Relaxed structures from a DFT study of an O vacancy holding one H in amorphous InGaZnO4

They can include metastable forms and reference structures, such as a clean host or a free molecule. Learned potentials proposed many of the starting structures, and made any amorphous part.

A periodic cell (Ga24HIn24O95Zn24, charge +1), relaxed in r2SCAN:
168
Lattice="12.9342 0 0 0 12.9342 0 0 0 12.9342" pbc="T T T"
O 1.096 1.45 0.06
O 0.507 11.444 0.106
O 12.065 3.298 0.243
O 1.986 4.471 0.316
In 7.777 8.651 0.285
O 5.326 11.277 0.442
In 10.128 11.825 0.354
O 11.989 8.824 0.487
H 12.742 8.155 0.633
In 10.221 4.093 0.762
O 0.858 7.024 0.834
Zn 3.854 3.786 0.894
O 8.85 2.495 0.965
O 8.397 5.175 1.036
O 2.638 9.566 1.078
Zn 7.157 3.619 1.156
Zn 7.077 11.398 1.272
O 10.996 0.336 1.497
Zn 2.196 1.327 1.633
Zn 12.175 1.897 1.58
O 4.582 7.522 1.552
Ga 1.569 11.007 1.576
Zn 12.239 6.1 1.69
In 4.618 9.805 1.748
O 9.149 8.038 1.838
O 2.764 12.405 1.816
In 2.452 7.628 1.976
Ga 10.788 8.893 1.973
O 6.691 9.494 1.961
O 7.945 12.746 2.182
O 10.395 10.64 2.275
O 5.645 3.981 2.355
Ga 8.711 6.324 2.375
O 3.07 2.833 2.547
In 9.394 1.321 2.708
O 10.769 2.994 2.721
O 0.462 0.966 2.791
Zn 11.978 12.269 2.939
In 5.203 5.946 2.974
O 0.392 10.85 2.975
O 5.23 0.538 3.091
O 12.906 4.973 3.107
O 11.805 7.846 3.08
O 3.043 5.942 3.188
Zn 4.925 2.457 3.325
O 7.146 6.647 3.342
Ga 3.728 12.452 3.37
In 1.845 4.209 3.532
Zn 7.329 8.701 3.585
O 2.297 8.674 3.739
O 4.176 10.677 3.671
O 9.659 5.755 3.838
Ga 6.905 12.914 3.778
O 10.417 12.882 4.148
O 7.805 1.545 4.185
In 11.361 4.191 4.318
In 0.332 9.181 4.286
In 9.633 10.897 4.391
O 7.456 11.22 4.441
Ga 0.964 1.105 4.525
O 2.759 0.441 4.694
O 8.993 8.819 4.684
O 0.894 2.898 4.928
In 10.658 7.449 4.883
Zn 7.849 5.58 4.999
Zn 2.353 6.742 5.049
Ga 3.303 9.641 5.08
O 5.402 5.949 5.188
O 6.174 8.855 5.195
O 11.475 9.732 5.175
O 5.08 2.765 5.303
O 0.534 7.318 5.341
O 12.831 0.127 5.647
O 2.749 4.766 5.635
Ga 6.208 10.842 5.817
O 5.952 12.857 5.755
O 10.982 2.78 5.855
Ga 4.561 4.47 5.928
O 11.146 5.602 5.919
O 7.993 3.958 6.026
O 3.487 7.99 5.983
O 1.641 10.115 5.991
In 7.104 2.015 6.086
In 10.783 0.627 6.168
Ga 5.229 7.595 6.175
In 4.152 0.918 6.252
Zn 7.927 8.56 6.337
O 4.416 10.576 6.323
O 10.003 11.46 6.494
O 8.031 6.667 6.622
Zn 1.012 11.916 6.604
Ga 9.597 3.494 6.844
In 1.463 3.438 6.859
In 12.66 6.507 7.038
Ga 11.139 9.912 7.027
O 8.96 1.668 7.115
O 10.836 7.982 7.082
O 7.261 10.132 7.279
O 2.752 12.56 7.442
O 3.277 2.459 7.538
O 5.301 4.612 7.624
Ga 1.272 9.383 7.716
Zn 9.692 6.532 7.835
O 5.835 1.635 7.906
O 12.756 10.675 7.852
Zn 8.703 11.257 7.926
O 0.658 1.846 7.992
O 0.623 4.91 7.961
O 5.677 7.68 7.987
Ga 3.728 11.075 7.968
O 9.789 4.608 8.323
In 6.883 5.959 8.336
O 0.68 7.813 8.313
O 11.002 0.466 8.494
Ga 4.809 3.071 8.475
Zn 2.21 1.029 8.713
O 2.686 9.819 8.799
O 10.262 10.196 8.779
O 5.228 11.349 8.923
Zn 6.099 0.117 9.05
Zn 9.153 1.174 9.006
In 6.147 9.393 9.13
O 8 12.564 9.122
Ga 12.318 1.585 9.263
O 8.48 7.199 9.258
In 11.637 11.603 9.553
Zn 0.411 4.433 9.784
O 11.793 3.19 9.944
Ga 10.072 3.916 10.046
Zn 0.146 7.573 10.126
O 0.067 0.092 10.234
O 4.546 3.258 10.231
O 6.97 5.073 10.165
In 9.617 8.721 10.181
O 8.953 2.515 10.294
O 7.812 9.831 10.266
O 2.994 0.762 10.388
O 11.248 7.46 10.55
O 1.529 3.169 10.799
O 4.929 9.514 10.915
O 0.594 5.912 11.002
O 0.774 9.216 10.988
In 2.838 9.236 10.955
Ga 3.184 2.434 11.114
In 7.917 11.717 11.078
Zn 7.996 6.318 11.172
O 5.96 12.705 11.158
Zn 5.898 4.124 11.378
O 9.91 4.975 11.548
O 11.078 10.784 11.487
O 2.968 11.251 11.583
Ga 4.79 11.28 11.597
In 1.559 12.787 11.707
O 9.235 0.121 11.854
O 3.155 7.286 11.952
O 9.205 7.662 12.04
Zn 8.515 1.899 12.07
Ga 10.793 6.572 12.143
O 6.519 7.378 12.204
Ga 12.623 10.05 12.168
Zn 5.475 1.206 12.359
O 6.686 2.653 12.414
Ga 1.746 6.088 12.37
Ga 0.795 3.221 12.494
Ga 4.854 6.865 12.67
O 3.833 2.056 12.812
O 4.875 5.052 12.775
O 8.377 10.642 12.902

A periodic cell (Ga24HIn24O95Zn24, charge +1), relaxed in HSE06:
168
Lattice="12.9342 0 0 0 12.9342 0 0 0 12.9342" pbc="T T T"
O 1.117 1.452 0.05
O 0.538 11.436 0.111
O 12.069 3.294 0.262
O 1.973 4.485 0.299
In 7.783 8.646 0.299
In 10.124 11.823 0.344
O 11.998 8.835 0.501
O 5.33 11.249 0.455
H 12.738 8.163 0.645
In 10.216 4.078 0.745
O 0.876 7.03 0.848
Zn 3.829 3.791 0.878
O 8.852 2.489 0.958
O 8.414 5.162 1.049
Zn 7.155 3.623 1.144
O 2.658 9.565 1.113
Zn 7.092 11.38 1.277
O 10.978 0.325 1.499
Zn 12.146 1.9 1.606
O 4.577 7.512 1.569
Ga 1.581 11.002 1.589
Zn 2.168 1.323 1.651
Zn 12.266 6.102 1.718
O 9.159 8.023 1.829
In 4.63 9.794 1.762
O 2.756 12.41 1.838
In 2.458 7.629 1.99
Ga 10.787 8.894 1.979
O 6.695 9.479 1.967
O 7.921 12.755 2.185
O 10.378 10.634 2.275
O 5.641 3.986 2.353
Ga 8.716 6.316 2.379
O 3.051 2.843 2.545
In 9.381 1.314 2.702
O 10.739 2.996 2.727
O 0.446 0.973 2.807
Zn 11.97 12.26 2.935
In 5.2 5.936 2.977
O 0.388 10.841 2.972
O 5.226 0.54 3.116
O 12.904 4.947 3.134
O 11.799 7.857 3.095
O 3.041 5.936 3.192
Zn 4.908 2.464 3.322
O 7.144 6.63 3.335
Ga 3.733 12.445 3.376
In 1.847 4.209 3.556
Zn 7.331 8.678 3.589
O 2.282 8.671 3.744
O 4.166 10.668 3.663
O 9.659 5.766 3.849
Ga 6.903 12.918 3.785
O 7.811 1.536 4.195
O 10.408 12.872 4.154
In 11.328 4.203 4.312
In 0.327 9.182 4.29
In 9.632 10.896 4.404
Ga 0.969 1.103 4.533
O 7.46 11.235 4.456
O 2.761 0.434 4.694
O 9.002 8.822 4.679
O 0.945 2.883 4.95
In 10.661 7.462 4.889
Zn 7.854 5.571 5.005
Zn 2.359 6.745 5.055
Ga 3.296 9.637 5.075
O 5.392 5.954 5.182
O 6.186 8.853 5.199
O 11.481 9.732 5.182
O 5.083 2.772 5.302
O 0.541 7.327 5.346
O 2.756 4.769 5.643
O 12.831 0.139 5.657
O 10.975 2.781 5.836
Ga 6.214 10.844 5.822
O 5.943 12.86 5.768
Ga 4.564 4.473 5.926
O 11.155 5.622 5.909
O 8.005 3.938 6.017
O 3.499 7.994 5.972
O 1.641 10.11 5.995
In 7.11 2.012 6.084
In 10.784 0.626 6.156
In 4.154 0.925 6.232
Ga 5.235 7.601 6.17
Zn 7.934 8.557 6.331
O 4.419 10.569 6.304
O 10.011 11.452 6.501
O 8.001 6.658 6.63
Zn 1.005 11.909 6.601
Ga 9.598 3.473 6.844
In 1.483 3.435 6.869
In 12.67 6.502 7.023
Ga 11.139 9.908 7.033
O 8.972 1.653 7.104
O 10.811 7.986 7.073
O 7.269 10.133 7.273
O 2.758 12.557 7.424
O 3.297 2.448 7.524
O 5.3 4.619 7.62
Ga 1.262 9.383 7.716
Zn 9.679 6.505 7.811
O 5.865 1.65 7.903
O 0.635 4.913 7.942
O 12.754 10.674 7.854
Ga 3.724 11.069 7.941
Zn 8.712 11.242 7.939
O 0.679 1.862 8.01
O 5.673 7.703 7.985
O 9.811 4.587 8.314
In 6.854 5.985 8.344
O 0.636 7.827 8.304
O 11.019 0.466 8.497
Ga 4.823 3.069 8.46
Zn 2.227 1.013 8.7
O 2.684 9.819 8.784
O 10.279 10.192 8.798
O 5.231 11.352 8.874
Zn 6.114 0.106 9.026
Zn 9.164 1.163 8.998
In 6.14 9.419 9.117
O 8.01 12.558 9.132
O 8.484 7.185 9.245
Ga 12.333 1.583 9.267
In 11.643 11.606 9.554
Zn 0.432 4.441 9.773
O 11.81 3.19 9.938
Ga 10.093 3.909 10.041
Zn 0.132 7.59 10.131
O 0.071 0.085 10.233
O 4.535 3.243 10.21
O 6.928 5.107 10.162
In 9.601 8.701 10.161
O 7.817 9.838 10.232
O 8.984 2.506 10.287
O 2.974 0.763 10.394
O 11.242 7.493 10.589
O 1.526 3.178 10.808
In 2.841 9.248 10.936
O 4.921 9.536 10.884
O 0.623 5.931 10.979
O 0.785 9.223 10.996
Ga 3.172 2.434 11.105
In 7.904 11.704 11.076
Zn 7.957 6.342 11.166
O 5.954 12.682 11.162
Zn 5.865 4.127 11.366
O 9.926 4.964 11.542
O 11.112 10.828 11.507
O 2.967 11.251 11.583
Ga 4.784 11.273 11.622
In 1.555 12.784 11.707
O 9.196 0.103 11.873
O 3.156 7.306 11.952
O 9.178 7.66 12.027
Zn 8.515 1.899 12.059
Ga 10.764 6.572 12.152
O 6.501 7.407 12.227
Ga 12.636 10.054 12.178
Zn 5.484 1.223 12.329
O 6.692 2.667 12.395
Ga 1.744 6.106 12.364
Ga 0.792 3.219 12.5
Ga 4.843 6.873 12.68
O 3.847 2.074 12.787
O 4.864 5.064 12.773
O 8.377 10.627 12.893

A periodic cell (Ga24HIn24O95Zn24, charge +1), relaxed in r2SCAN:
168
Lattice="12.9342 0 0 0 12.9342 0 0 0 12.9342" pbc="T T T"
O 8.381 10.65 0.001
O 1.059 1.411 0.089
O 0.462 11.363 0.146
O 12.023 3.259 0.178
O 2.016 4.379 0.267
In 7.742 8.674 0.334
In 10.165 11.793 0.345
O 11.589 8.814 0.418
O 5.324 11.286 0.468
Zn 3.862 3.75 0.903
In 10.33 4.169 0.915
O 0.953 6.94 0.857
O 8.921 2.555 0.987
O 8.468 5.204 0.997
O 2.655 9.565 1.107
Zn 7.21 3.635 1.181
Zn 7.078 11.423 1.284
O 10.989 0.315 1.511
Zn 12.195 1.838 1.523
Zn 2.211 1.316 1.64
O 4.607 7.523 1.583
Ga 1.559 10.983 1.607
Zn 12.33 6.279 1.824
In 4.619 9.821 1.788
O 2.751 12.388 1.848
O 9.117 8.068 1.912
In 2.476 7.626 1.993
O 6.686 9.525 2.007
Ga 10.752 8.963 2.062
O 7.924 12.79 2.179
O 5.713 3.965 2.404
Ga 8.71 6.331 2.389
O 10.362 10.697 2.379
O 3.092 2.821 2.563
In 9.408 1.327 2.724
O 10.832 2.989 2.743
O 0.462 0.955 2.799
In 5.208 5.925 2.988
O 0.378 10.829 3.003
Zn 11.958 12.251 2.977
O 5.219 0.527 3.123
O 0.009 4.998 3.14
O 11.804 7.883 3.12
O 3.069 5.928 3.219
Zn 4.955 2.451 3.349
O 7.145 6.633 3.352
Ga 3.713 12.448 3.405
In 1.871 4.198 3.552
Zn 7.338 8.694 3.61
O 4.173 10.679 3.717
O 9.67 5.745 3.837
O 2.309 8.665 3.767
Ga 6.905 12.913 3.78
O 7.804 1.537 4.202
O 10.405 12.896 4.181
In 0.345 9.175 4.332
In 11.437 4.165 4.352
In 9.616 10.905 4.45
Ga 0.948 1.097 4.535
O 7.446 11.228 4.466
O 2.744 0.44 4.725
O 8.99 8.813 4.73
O 0.873 2.897 4.936
In 10.645 7.432 4.904
Zn 7.812 5.565 5.007
Zn 2.373 6.723 5.065
Ga 3.309 9.619 5.117
O 5.421 5.93 5.217
O 6.172 8.843 5.215
O 11.48 9.718 5.211
O 5.071 2.743 5.335
O 0.559 7.301 5.365
O 12.829 0.098 5.652
O 2.766 4.737 5.658
Ga 6.2 10.838 5.844
O 5.937 12.848 5.797
O 10.984 2.745 5.851
O 11.163 5.585 5.921
O 7.966 3.919 5.979
Ga 4.58 4.453 5.961
O 3.498 7.964 6.016
O 1.646 10.088 6.036
In 7.081 1.975 6.106
In 10.788 0.602 6.195
Ga 5.243 7.578 6.205
In 4.137 0.902 6.289
Zn 7.915 8.544 6.371
O 4.416 10.55 6.367
O 10.001 11.44 6.534
O 8.009 6.644 6.644
Zn 1.014 11.9 6.622
Ga 9.566 3.452 6.778
In 1.479 3.409 6.872
In 12.673 6.488 7.049
O 8.95 1.641 7.121
O 10.837 7.947 7.095
Ga 11.14 9.881 7.054
O 7.248 10.119 7.306
O 2.747 12.535 7.471
O 3.281 2.438 7.586
O 5.31 4.597 7.664
Zn 9.684 6.495 7.805
Ga 1.259 9.363 7.767
O 5.841 1.626 7.95
O 12.754 10.662 7.875
O 0.67 1.797 7.974
O 0.621 4.879 7.962
O 5.692 7.672 8.022
Ga 3.714 11.047 8.007
Zn 8.703 11.209 7.968
O 9.742 4.56 8.248
In 6.887 5.954 8.391
O 0.613 7.811 8.364
O 10.999 0.436 8.507
Ga 4.813 3.058 8.519
Zn 2.208 0.996 8.755
O 10.269 10.144 8.799
O 2.673 9.795 8.851
Zn 9.142 1.126 9.007
O 5.211 11.337 8.964
Zn 6.091 0.101 9.082
O 7.99 12.529 9.144
In 6.135 9.391 9.172
Ga 12.335 1.547 9.253
O 8.545 7.16 9.288
In 11.647 11.571 9.573
Zn 0.433 4.387 9.783
O 11.783 3.157 9.893
Ga 10.044 3.806 9.918
O 0.079 0.07 10.235
O 6.954 5.09 10.227
Zn 0.145 7.518 10.191
In 9.63 8.697 10.227
O 8.916 2.466 10.305
O 4.54 3.232 10.28
O 7.82 9.814 10.288
O 2.991 0.703 10.427
O 1.5 3.059 10.777
O 11.269 7.436 10.776
H 10.493 5.839 10.876
O 0.697 5.857 10.972
In 2.825 9.205 11.025
O 4.922 9.509 10.956
Ga 3.178 2.378 11.143
O 0.759 9.161 11.063
In 7.918 11.706 11.107
O 9.924 5.107 11.223
Zn 8.043 6.304 11.227
O 5.961 12.693 11.185
Zn 5.899 4.101 11.422
O 11.092 10.784 11.475
O 2.951 11.223 11.637
Ga 4.776 11.278 11.623
In 1.522 12.729 11.74
O 9.242 0.112 11.879
O 3.191 7.251 11.967
Zn 8.555 1.892 12.126
O 9.184 7.702 12.117
O 6.535 7.366 12.24
Ga 12.564 9.929 12.256
Zn 5.499 1.189 12.405
Ga 1.785 6.039 12.392
O 6.711 2.637 12.462
Ga 0.776 3.182 12.474
Ga 10.933 7.14 12.637
Ga 4.873 6.851 12.705
O 3.832 2.006 12.844
O 4.908 5.034 12.847

A periodic cell (Ga24HIn24O95Zn24, charge +1), relaxed in HSE06:
168
Lattice="12.9342 0 0 0 12.9342 0 0 0 12.9342" pbc="T T T"
O 1.066 1.412 0.086
O 12.023 3.259 0.199
O 0.49 11.351 0.152
O 2.001 4.394 0.255
In 7.75 8.669 0.343
In 10.154 11.792 0.334
O 11.589 8.807 0.413
O 5.329 11.256 0.48
Zn 3.836 3.755 0.889
In 10.326 4.14 0.947
O 0.978 6.94 0.877
O 8.918 2.539 0.995
O 8.49 5.185 1.021
O 2.676 9.562 1.14
Zn 7.207 3.632 1.173
Zn 7.09 11.404 1.292
O 10.972 0.297 1.512
Zn 12.178 1.821 1.527
O 4.606 7.51 1.597
Ga 1.572 10.976 1.618
Zn 2.186 1.311 1.659
In 4.633 9.808 1.801
Zn 12.359 6.286 1.854
O 9.123 8.052 1.901
O 2.745 12.391 1.865
In 2.49 7.626 2.009
O 6.691 9.507 2.011
Ga 10.752 8.957 2.055
O 7.907 12.789 2.189
O 5.706 3.969 2.401
Ga 8.716 6.325 2.397
O 10.352 10.684 2.382
O 3.074 2.831 2.563
In 9.398 1.309 2.726
O 0.448 0.954 2.814
O 10.809 2.982 2.758
In 5.207 5.915 2.993
O 0.378 10.815 3.001
Zn 11.95 12.236 2.973
O 5.217 0.526 3.148
O 11.799 7.889 3.13
O 0.009 4.971 3.163
O 3.071 5.921 3.226
Zn 4.938 2.455 3.347
O 7.144 6.616 3.348
Ga 3.718 12.439 3.409
In 1.874 4.197 3.576
Zn 7.338 8.672 3.614
O 4.164 10.668 3.708
O 9.671 5.753 3.85
O 2.297 8.66 3.772
Ga 6.904 12.913 3.792
O 7.812 1.524 4.215
O 10.399 12.881 4.188
In 0.342 9.174 4.335
In 11.41 4.176 4.35
Ga 0.952 1.093 4.542
In 9.615 10.9 4.458
O 7.449 11.238 4.485
O 2.747 0.431 4.723
O 8.998 8.812 4.725
In 10.651 7.444 4.909
O 0.92 2.881 4.956
Zn 7.82 5.555 5.015
Zn 2.379 6.726 5.072
Ga 3.302 9.616 5.113
O 5.41 5.934 5.214
O 6.184 8.84 5.221
O 11.487 9.713 5.219
O 5.073 2.748 5.335
O 0.565 7.31 5.371
O 12.829 0.11 5.665
O 2.77 4.738 5.666
O 10.979 2.745 5.833
O 5.929 12.852 5.813
O 11.178 5.605 5.908
Ga 6.206 10.838 5.853
O 7.975 3.899 5.972
Ga 4.581 4.456 5.961
O 3.508 7.969 6.008
O 1.645 10.085 6.04
In 7.085 1.971 6.105
In 10.789 0.599 6.186
Ga 5.246 7.582 6.201
In 4.137 0.907 6.268
O 4.418 10.545 6.348
Zn 7.92 8.541 6.365
O 10.008 11.43 6.539
Zn 1.007 11.893 6.622
O 7.977 6.635 6.654
Ga 9.566 3.431 6.777
In 1.495 3.407 6.881
In 12.682 6.486 7.037
O 8.96 1.627 7.111
O 10.812 7.95 7.09
Ga 11.14 9.877 7.06
O 7.256 10.119 7.302
O 2.753 12.532 7.455
O 3.298 2.427 7.57
O 5.304 4.604 7.662
Zn 9.665 6.478 7.791
Ga 1.252 9.363 7.766
O 5.87 1.641 7.949
O 0.637 4.886 7.946
O 12.751 10.661 7.88
O 0.687 1.816 7.996
O 5.683 7.696 8.021
Ga 3.71 11.041 7.983
Zn 8.711 11.199 7.981
O 9.772 4.544 8.231
In 6.853 5.982 8.399
O 0.579 7.823 8.352
O 11.015 0.438 8.51
Ga 4.824 3.055 8.504
Zn 2.223 0.983 8.743
O 2.67 9.797 8.838
O 10.284 10.146 8.819
O 5.215 11.338 8.917
Zn 9.153 1.123 9.003
Zn 6.104 0.09 9.059
In 6.129 9.413 9.161
O 8.001 12.529 9.154
Ga 12.347 1.55 9.259
O 8.534 7.162 9.273
In 11.651 11.578 9.576
Zn 0.455 4.401 9.776
O 11.802 3.164 9.892
Ga 10.07 3.816 9.909
O 0.079 0.068 10.24
O 6.917 5.122 10.219
Zn 0.133 7.536 10.192
In 9.612 8.685 10.206
O 8.961 2.469 10.303
O 4.53 3.214 10.26
O 7.822 9.828 10.258
O 2.965 0.707 10.435
O 1.496 3.073 10.79
H 10.476 5.877 10.836
O 11.253 7.453 10.77
O 4.913 9.529 10.928
O 0.715 5.88 10.959
In 2.826 9.216 11.008
Ga 3.165 2.381 11.135
O 0.768 9.163 11.075
In 7.902 11.7 11.107
O 9.918 5.14 11.178
Zn 8.033 6.315 11.215
O 5.951 12.674 11.188
Zn 5.869 4.11 11.407
O 11.124 10.828 11.495
O 2.948 11.223 11.638
Ga 4.768 11.271 11.649
In 1.515 12.727 11.742
O 9.202 0.098 11.898
O 3.194 7.271 11.966
Zn 8.562 1.9 12.118
O 9.173 7.718 12.101
O 6.528 7.381 12.263
Ga 12.57 9.932 12.265
Zn 5.507 1.213 12.369
O 6.719 2.655 12.44
Ga 1.785 6.057 12.388
Ga 0.772 3.183 12.484
Ga 10.912 7.137 12.626
Ga 4.868 6.856 12.712
O 3.841 2.023 12.82
O 4.892 5.044 12.838
O 8.378 10.639 12.927

A periodic cell (Ga24HIn24O95Zn24, charge +1), relaxed in r2SCAN:
168
Lattice="12.9342 0 0 0 12.9342 0 0 0 12.9342" pbc="T T T"
O 1.027 1.443 0.112
O 11.575 8.296 0.09
O 0.415 11.189 0.121
O 2.155 4.478 0.271
In 7.807 8.725 0.258
In 10.232 11.821 0.288
O 5.379 11.271 0.452
In 10.206 3.742 0.629
O 12.349 3.687 0.732
Zn 3.939 3.786 0.914
O 8.558 5.013 1.01
O 0.957 6.958 0.966
O 2.731 9.536 1.077
O 8.605 2.289 1.191
Zn 7.138 3.55 1.194
Zn 7.108 11.445 1.296
O 11.048 0.354 1.473
Zn 2.207 1.305 1.646
O 4.662 7.486 1.604
Ga 1.596 10.932 1.551
Zn 12.207 1.968 1.733
O 9.143 7.904 1.727
Ga 10.786 8.753 1.752
In 4.695 9.798 1.764
O 2.761 12.368 1.793
In 2.572 7.621 2
O 6.75 9.485 1.98
O 10.502 10.524 2.112
Ga 8.726 6.209 2.323
Zn 12.774 6.309 2.333
O 5.634 3.941 2.377
O 8.07 12.517 2.428
O 3.107 2.779 2.574
O 0.501 0.949 2.847
In 9.385 1.239 2.794
O 10.723 2.947 2.777
Zn 12.029 12.261 2.881
In 5.212 5.894 3.026
O 11.8 7.867 3.03
O 0.451 10.865 2.985
O 5.266 0.474 3.104
Zn 4.959 2.39 3.345
O 3.057 5.9 3.253
O 7.185 6.551 3.326
Ga 3.739 12.406 3.353
O 0.069 4.89 3.483
Zn 7.309 8.621 3.588
In 1.961 4.092 3.7
O 2.262 8.658 3.747
O 4.185 10.634 3.679
O 9.721 5.761 3.804
Ga 6.894 12.848 3.913
O 10.489 12.849 4.13
O 7.8 1.478 4.305
In 0.319 9.238 4.301
In 9.604 10.901 4.274
In 11.243 4.182 4.367
Ga 1.001 1.005 4.584
O 8.982 8.815 4.628
O 7.439 11.159 4.559
O 2.787 0.336 4.712
In 10.649 7.493 4.886
Zn 7.9 5.569 4.997
O 1.068 2.754 5.064
Zn 2.282 6.736 5.059
Ga 3.278 9.618 5.083
O 11.437 9.764 5.126
O 5.405 5.921 5.221
O 6.157 8.806 5.197
O 5.062 2.757 5.324
O 0.435 7.316 5.288
O 12.816 0.091 5.706
O 2.727 4.783 5.735
O 5.905 12.806 5.806
O 11.002 2.8 5.94
Ga 6.164 10.796 5.872
Ga 4.541 4.457 5.966
O 11.049 5.633 5.974
O 3.442 7.961 5.978
O 1.617 10.111 5.998
O 8.024 3.994 6.103
In 10.775 0.632 6.186
In 7.114 2.056 6.16
Ga 5.186 7.58 6.181
In 4.134 0.914 6.273
Zn 7.934 8.581 6.321
O 4.38 10.506 6.358
O 9.959 11.504 6.42
O 8.06 6.688 6.581
Zn 0.998 11.908 6.681
In 1.439 3.42 6.976
Ga 9.627 3.532 6.961
In 12.627 6.486 7.026
Ga 11.095 9.98 6.983
O 10.812 8.058 7.059
O 8.976 1.707 7.171
O 7.253 10.113 7.31
O 2.735 12.558 7.476
O 3.268 2.435 7.6
O 5.29 4.587 7.653
Ga 1.256 9.382 7.725
Zn 8.642 11.384 7.835
O 5.834 1.652 7.921
Zn 9.706 6.594 7.86
O 12.724 10.652 7.87
O 0.553 4.903 8.034
O 5.629 7.66 7.984
Ga 3.698 11.062 7.989
O 0.651 1.817 8.083
In 6.883 5.946 8.238
O 0.775 7.75 8.234
O 9.835 4.694 8.414
O 10.982 0.477 8.54
Ga 4.79 3.059 8.526
O 10.186 10.337 8.703
Zn 2.209 0.997 8.781
O 2.629 9.852 8.845
O 5.221 11.355 8.893
Zn 6.083 0.116 9.039
Zn 9.156 1.245 9.082
O 8.353 7.347 9.148
In 6.11 9.385 9.121
O 7.987 12.628 9.119
Ga 12.293 1.578 9.335
In 11.613 11.602 9.589
Zn 0.355 4.462 9.885
O 11.783 3.183 10.013
Zn 0.184 7.543 10.02
In 9.52 8.875 10.017
O 6.954 5.165 10.126
O 11.197 7.601 10.125
Ga 10.114 4.004 10.165
O 0.013 0.079 10.316
O 8.867 2.683 10.255
O 4.537 3.23 10.286
O 7.712 9.891 10.309
O 2.916 0.757 10.488
O 1.487 3.202 10.887
O 4.877 9.555 10.901
Zn 7.779 6.588 11.022
O 0.771 9.106 11.005
In 2.816 9.237 11.025
O 0.464 5.975 11.116
In 7.891 11.778 11.083
O 5.921 12.719 11.149
Ga 3.139 2.441 11.177
Zn 5.975 4.122 11.344
O 11.077 10.677 11.457
Ga 4.764 11.302 11.631
O 10.354 5.152 11.652
O 2.933 11.253 11.682
O 9.316 0.119 11.77
Ga 10.808 6.928 11.791
O 9.124 7.758 11.838
In 1.468 12.73 11.788
O 3.161 7.264 11.999
Zn 8.646 1.923 12.098
H 10.367 2.52 12.236
O 6.464 7.51 12.207
Ga 12.509 9.739 12.207
Zn 5.5 1.276 12.301
O 6.766 2.663 12.348
Ga 1.723 6.097 12.424
Ga 0.827 3.267 12.624
Ga 4.862 6.841 12.703
O 5.034 5.045 12.814
O 3.848 2.05 12.853
O 8.391 10.716 12.904
